Relaxed structures: P6/mmm TaB2(0001) on P-62m Pd2Si(0001)

4 cells of TaB2(0001) on 1 of Pd2Si(0001), with [2-1-10] along [11-20]; the film is strained by +4.9% and +4.9% in the plane and −2.6% along its normal. The learned potential PET-MAD placed the film on the substrate, for up to three pairs of terminations. DFT then relaxed up to 6 Å on each side of the interface, with the rest of the substrate held and the rest of the film rigid, and the same atoms of each slab alone.

The interface (32 B, 24 Pd, 12 Si and 16 Ta atoms), relaxed in r2SCAN+rVV10:
84
Lattice="6.4656 0 0 -3.2328 5.5994 0 0 0 38.4" pbc="T T F"
Si 0 0.002 6.508
Pd 2.461 0 6.634
Pd 5.233 2.133 6.635
Pd 2.002 3.471 6.636
Si 3.232 1.868 8.092
Si 0 3.735 8.096
Pd 4.737 0.002 8.286
Pd 0.864 1.499 8.284
Pd -2.368 4.103 8.284
Si 0 0 10
Pd 2.554 0 10.014
Pd 5.186 2.211 10.015
Pd 1.955 3.389 10.014
Pd 4.753 0 11.723
Pd 0.856 1.483 11.723
Si 3.233 1.867 11.723
Si 0 3.733 11.723
Pd -2.377 4.116 11.723
Si 0 0 13.469
Pd 2.544 0 13.469
Pd -1.272 2.203 13.469
Pd 1.961 3.396 13.469
Pd 4.755 0 15.204
Pd 0.855 1.482 15.205
Si 3.231 1.865 15.173
Si -0.002 3.732 15.173
Pd 4.086 4.118 15.205
Si 6.464 0.001 16.937
Pd 5.188 2.211 16.945
Pd 1.953 3.389 16.948
Pd -0.68 5.599 16.944
Pd 4.781 0.003 18.722
Pd 0.842 1.458 18.723
Si 3.232 1.87 18.659
Si 0 3.735 18.66
Pd -2.391 4.145 18.721
Ta 3.118 0.003 20.838
Ta 4.899 2.708 20.839
Ta 1.669 2.903 20.839
Ta 6.461 0.001 20.911
B 4.813 0.908 22.32
B 1.604 0.98 22.319
B 0.037 1.885 22.319
B 3.228 1.871 22.309
B -0.004 3.737 22.309
B 3.269 3.723 22.32
B -1.63 4.628 22.32
B 1.58 4.698 22.32
Ta 3.216 0.005 23.931
Ta 6.46 0.001 23.939
Ta 1.62 2.817 23.93
Ta 4.852 2.793 23.931
B 1.612 0.937 25.534
B 4.845 0.937 25.534
B -0.004 1.87 25.534
B 3.228 1.87 25.534
B -0.004 3.736 25.534
B 3.228 3.736 25.534
B -1.621 4.67 25.534
B 1.612 4.67 25.534
Ta 3.228 0.003 27.146
Ta 6.461 0.003 27.146
Ta 1.612 2.803 27.146
Ta 4.845 2.803 27.146
B 1.611 0.937 28.738
B 4.844 0.937 28.738
B -0.004 1.869 28.739
B 3.229 1.869 28.739
B -0.005 3.736 28.738
B 3.228 3.736 28.738
B -1.62 4.669 28.739
B 1.612 4.669 28.739
Ta 3.228 0 30.331
Ta 6.461 0 30.331
Ta 1.612 2.799 30.331
Ta 4.844 2.799 30.331
B 1.611 0.934 31.89
B 4.844 0.934 31.89
B -0.003 1.868 31.894
B 3.23 1.868 31.894
B -0.005 3.734 31.89
B 3.228 3.734 31.89
B -1.62 4.668 31.894
B 1.613 4.668 31.894

The strained slab of P6/mmm TaB2(0001) alone (32 B and 16 Ta atoms), relaxed in r2SCAN+rVV10:
48
Lattice="6.4656 0 0 -3.2328 5.5994 0 0 0 25.6" pbc="T T F"
Ta 3.227 0.008 7.327
Ta 6.46 0.008 7.327
Ta 1.611 2.808 7.327
Ta 4.844 2.808 7.327
B 1.612 0.94 8.747
B 4.845 0.94 8.747
B -0.007 1.876 8.747
B 3.225 1.876 8.747
B -0.004 3.74 8.747
B 3.229 3.74 8.747
B -1.624 4.675 8.747
B 1.609 4.675 8.747
Ta 3.227 0.008 10.388
Ta 6.46 0.008 10.388
Ta 1.611 2.808 10.388
Ta 4.844 2.808 10.388
B 1.611 0.941 11.979
B 4.844 0.941 11.979
B -0.006 1.875 11.979
B 3.227 1.875 11.979
B -0.006 3.741 11.979
B 3.227 3.741 11.979
B -1.622 4.674 11.979
B 1.611 4.674 11.979
Ta 3.227 0.008 13.591
Ta 6.46 0.008 13.591
Ta 1.611 2.808 13.591
Ta 4.844 2.808 13.591
B 1.61 0.941 15.184
B 4.843 0.941 15.184
B -0.005 1.874 15.184
B 3.228 1.874 15.184
B -0.006 3.741 15.184
B 3.227 3.741 15.184
B -1.621 4.673 15.184
B 1.611 4.673 15.184
Ta 3.227 0.005 16.777
Ta 6.46 0.005 16.777
Ta 1.61 2.804 16.777
Ta 4.843 2.804 16.777
B 1.61 0.939 18.335
B 4.843 0.939 18.335
B -0.004 1.873 18.339
B 3.229 1.873 18.339
B -0.006 3.739 18.335
B 3.227 3.739 18.335
B -1.621 4.673 18.339
B 1.612 4.673 18.339

The interface (32 B, 24 Pd, 12 Si and 16 Ta atoms), relaxed in r2SCAN+rVV10:
84
Lattice="6.4656 0 0 -3.2328 5.5994 0 0 0 38.4" pbc="T T F"
Pd 0.886 1.543 6.571
Pd -2.342 4.059 6.57
Pd 1.451 5.595 6.571
Si 3.231 1.868 6.841
Si -0.002 3.733 6.866
Si 0 0 8.194
Pd 2.513 0.008 8.301
Pd 5.2 2.173 8.3
Pd 1.981 3.42 8.302
Pd 4.761 0 10.019
Pd 0.851 1.479 10.018
Pd -2.378 4.123 10.018
Si 3.231 1.868 10.091
Si 0.001 3.735 10.085
Si 0 0 11.758
Pd 2.544 0 11.758
Pd -1.272 2.203 11.758
Pd 1.961 3.396 11.758
Pd 4.753 0 13.504
Pd 0.856 1.483 13.504
Si 3.233 1.867 13.504
Si 0 3.733 13.504
Pd -2.377 4.116 13.504
Pd 2.532 0.118 15.201
Pd 5.105 2.136 15.201
Pd 2.066 3.346 15.201
Si 0.002 0.001 15.293
Si 3.233 1.866 16.762
Pd 0.724 1.629 16.979
Pd -2.181 4.162 16.972
Pd 1.458 5.405 16.976
Si 0.004 3.732 18.467
Si 0.001 0.001 18.719
Pd 2.518 0.366 18.694
Pd 4.889 1.995 18.689
Pd 2.301 3.242 18.692
Ta 0.095 1.869 20.783
Ta -1.672 4.567 20.783
Ta 1.555 4.748 20.785
Ta 3.229 1.866 20.865
B 1.613 0.893 22.267
B 4.873 0.951 22.27
B -1.593 2.77 22.274
B 1.62 2.836 22.273
B -0.006 3.73 22.254
B 3.195 3.747 22.271
B -0.045 5.584 22.272
B 3.227 5.595 22.262
Ta 0.004 1.864 23.879
Ta 3.227 1.867 23.89
Ta -1.625 4.654 23.88
Ta 1.602 4.671 23.88
B 1.611 0.931 25.482
B 4.844 0.931 25.482
B 1.611 2.797 25.482
B 4.844 2.797 25.482
B -0.005 3.731 25.482
B 3.227 3.731 25.482
B -0.005 5.597 25.482
B 3.227 5.597 25.482
Ta -0.005 1.864 27.094
Ta 3.227 1.864 27.094
Ta -1.622 4.664 27.094
Ta 1.611 4.664 27.094
B 1.612 0.93 28.687
B 4.844 0.93 28.687
B 1.61 2.797 28.687
B 4.843 2.797 28.687
B -0.005 3.729 28.687
B 3.228 3.729 28.687
B -0.006 5.597 28.687
B 3.227 5.597 28.687
Ta -0.006 1.86 30.28
Ta 3.227 1.86 30.28
Ta -1.622 4.66 30.28
Ta 1.611 4.66 30.28
B 1.612 0.929 31.842
B 4.845 0.929 31.842
B 1.611 2.795 31.839
B 4.843 2.795 31.839
B -0.004 3.729 31.842
B 3.229 3.729 31.842
B -0.006 5.595 31.839
B 3.227 5.595 31.839
